Relaxed structures from a DFT study of monolayer HfS2 on a polar monolayer of α-In2Se3-type Ga2S3; 1×1 on 1×1 cells, the polar layer strained to fit

They can include metastable forms, forms that only their symmetry keeps from distorting, and reference structures, such as a clean host or a free molecule. Many lattices were held, and may come from another functional.

A free-standing sheet (2 Ga and 3 S atoms), relaxed in r2SCAN+rVV10:
5
Lattice="3.1411 -1.8135 0 3.1411 1.8135 0 0 0 20" pbc="T T F"
S 0 0 7.064
Ga 2.094 0 8.091
S 2.094 0 10.282
Ga 4.188 0 11.82
S 0 0 12.937

A free-standing sheet (2 Ga and 3 S atoms), relaxed in rev-vdW-DF2:
5
Lattice="3.1325 -1.8085 0 3.1325 1.8085 0 0 0 20" pbc="T T F"
S 0 0 7.02
Ga 2.088 0 8.08
S 2.088 0 10.29
Ga 4.177 0 11.834
S 0 0 12.98

A free-standing sheet (2 Ga, 1 Hf and 5 S atoms), loosely relaxed in rev-vdW-DF2:
8
Lattice="3.1325 -1.8085 0 3.1325 1.8085 0 0 0 27" pbc="T T F"
S 4.177 0 7.286
Ga 0 0 8.346
S 0 0 10.557
Ga 2.088 0 12.1
S 4.177 0 13.246
S 4.177 0 16.806
Hf 0 0 18.26
S 2.088 0 19.714

A free-standing sheet (2 Ga, 1 Hf and 5 S atoms), loosely relaxed in rev-vdW-DF2:
8
Lattice="3.1325 -1.8085 0 3.1325 1.8085 0 0 0 27" pbc="T T F"
S 4.177 0 7.547
Ga 0 0 8.607
S 0 0 10.819
Ga 2.088 0 12.361
S 4.177 0 13.508
S 2.088 0 16.596
Hf 4.177 0 18.051
S 0 0 19.504

A free-standing sheet (2 Ga, 1 Hf and 5 S atoms), loosely relaxed in rev-vdW-DF2:
8
Lattice="3.1325 -1.8085 0 3.1325 1.8085 0 0 0 27" pbc="T T F"
S 4.177 0 7.581
Ga 0 0 8.642
S 0 0 10.853
Ga 2.088 0 12.394
S 4.177 0 13.542
S 2.088 0 16.539
Hf 0 0 17.994
S 4.177 0 19.448

A free-standing sheet (2 Ga, 1 Hf and 5 S atoms), loosely relaxed in rev-vdW-DF2:
8
Lattice="3.1325 -1.8085 0 3.1325 1.8085 0 0 0 27" pbc="T T F"
S 4.177 0 7.563
Ga 0 0 8.623
S 0 0 10.834
Ga 2.088 0 12.377
S 4.177 0 13.524
S 0 0 16.569
Hf 4.177 0 18.024
S 2.088 0 19.477

A free-standing sheet (2 Ga, 1 Hf and 5 S atoms), loosely relaxed in rev-vdW-DF2:
8
Lattice="3.1325 -1.8085 0 3.1325 1.8085 0 0 0 27" pbc="T T F"
S 4.177 0 7.286
Ga 0 0 8.346
S 0 0 10.557
Ga 2.088 0 12.1
S 4.177 0 13.246
S 4.177 0 16.806
Hf 2.088 0 18.26
S 0 0 19.714

A free-standing sheet (2 Ga, 1 Hf and 5 S atoms), relaxed in r2SCAN+rVV10:
8
Lattice="3.1411 -1.8135 0 3.1411 1.8135 0 0 0 26" pbc="T T F"
S 4.188 0 7.122
Ga 0 0 8.148
S 0 0 10.34
Ga 2.094 0 11.877
S 4.188 0 12.993
S 0 0 16.044
Hf 2.094 0 17.483
S 4.188 0 18.921

A free-standing sheet (2 Ga, 1 Hf and 5 S atoms), loosely relaxed in rev-vdW-DF2:
8
Lattice="3.1325 -1.8085 0 3.1325 1.8085 0 0 0 27" pbc="T T F"
S 2.088 0 7.57
Ga 0 0 8.715
S 4.177 0 10.259
Ga 4.177 0 12.469
S 2.088 0 13.53
S 4.177 0 16.558
Hf 0 0 18.014
S 2.088 0 19.468

A free-standing sheet (2 Ga, 1 Hf and 5 S atoms), loosely relaxed in rev-vdW-DF2:
8
Lattice="3.1325 -1.8085 0 3.1325 1.8085 0 0 0 27" pbc="T T F"
S 2.088 0 7.273
Ga 0 0 8.419
S 4.177 0 9.962
Ga 4.177 0 12.173
S 2.088 0 13.234
S 2.088 0 16.828
Hf 4.177 0 18.282
S 0 0 19.735

A free-standing sheet (2 Ga, 1 Hf and 5 S atoms), loosely relaxed in rev-vdW-DF2:
8
Lattice="3.1325 -1.8085 0 3.1325 1.8085 0 0 0 27" pbc="T T F"
S 2.088 0 7.545
Ga 0 0 8.691
S 4.177 0 10.234
Ga 4.177 0 12.445
S 2.088 0 13.505
S 0 0 16.599
Hf 2.088 0 18.055
S 4.177 0 19.508

A free-standing sheet (2 Ga, 1 Hf and 5 S atoms), loosely relaxed in rev-vdW-DF2:
8
Lattice="3.1325 -1.8085 0 3.1325 1.8085 0 0 0 27" pbc="T T F"
S 2.088 0 7.273
Ga 0 0 8.418
S 4.177 0 9.962
Ga 4.177 0 12.172
S 2.088 0 13.233
S 2.088 0 16.829
Hf 0 0 18.283
S 4.177 0 19.737

A free-standing sheet (2 Ga, 1 Hf and 5 S atoms), loosely relaxed in rev-vdW-DF2:
8
Lattice="3.1325 -1.8085 0 3.1325 1.8085 0 0 0 27" pbc="T T F"
S 2.088 0 7.536
Ga 0 0 8.682
S 4.177 0 10.225
Ga 4.177 0 12.436
S 2.088 0 13.496
S 4.177 0 16.615
Hf 2.088 0 18.07
S 0 0 19.523

A free-standing sheet (2 Ga, 1 Hf and 5 S atoms), relaxed in r2SCAN+rVV10:
8
Lattice="3.1411 -1.8135 0 3.1411 1.8135 0 0 0 26" pbc="T T F"
S 2.094 0 7.113
Ga 0 0 8.23
S 4.188 0 9.768
Ga 4.188 0 11.959
S 2.094 0 12.983
S 0 0 16.06
Hf 4.188 0 17.498
S 2.094 0 18.936

A free-standing sheet (2 Ga, 1 Hf and 5 S atoms), relaxed in rev-vdW-DF2:
8
Lattice="3.1325 -1.8085 0 3.1325 1.8085 0 0 0 27" pbc="T T F"
S 4.177 0 7.591
Ga 0 0 8.651
S 0 0 10.862
Ga 2.088 0 12.405
S 4.177 0 13.551
S 0 0 16.522
Hf 2.088 0 17.978
S 4.177 0 19.432

A free-standing sheet (2 Ga, 1 Hf and 5 S atoms), relaxed in rev-vdW-DF2:
8
Lattice="3.1325 -1.8085 0 3.1325 1.8085 0 0 0 27" pbc="T T F"
S 2.088 0 7.578
Ga 0 0 8.724
S 4.177 0 10.267
Ga 4.177 0 12.478
S 2.088 0 13.538
S 0 0 16.544
Hf 4.177 0 18
S 2.088 0 19.454

A free-standing sheet (2 Ga and 3 S atoms), relaxed in optB86b-vdW:
5
Lattice="3.1285 -1.8062 0 3.1285 1.8062 0 0 0 20" pbc="T T F"
S 0 0 7.021
Ga 2.086 0 8.082
S 2.086 0 10.291
Ga 4.171 0 11.833
S 0 0 12.979

A free-standing sheet (2 Ga, 1 Hf and 5 S atoms), relaxed in optB86b-vdW:
8
Lattice="3.1285 -1.8062 0 3.1285 1.8062 0 0 0 27" pbc="T T F"
S 4.171 0 7.587
Ga 0 0 8.648
S 0 0 10.857
Ga 2.086 0 12.398
S 4.171 0 13.545
S 0 0 16.523
Hf 2.086 0 17.981
S 4.171 0 19.437

A free-standing sheet (2 Ga, 1 Hf and 5 S atoms), relaxed in optB86b-vdW:
8
Lattice="3.1285 -1.8062 0 3.1285 1.8062 0 0 0 27" pbc="T T F"
S 2.086 0 7.575
Ga 0 0 8.721
S 4.171 0 10.263
Ga 4.171 0 12.472
S 2.086 0 13.532
S 0 0 16.543
Hf 4.171 0 18.001
S 2.086 0 19.456
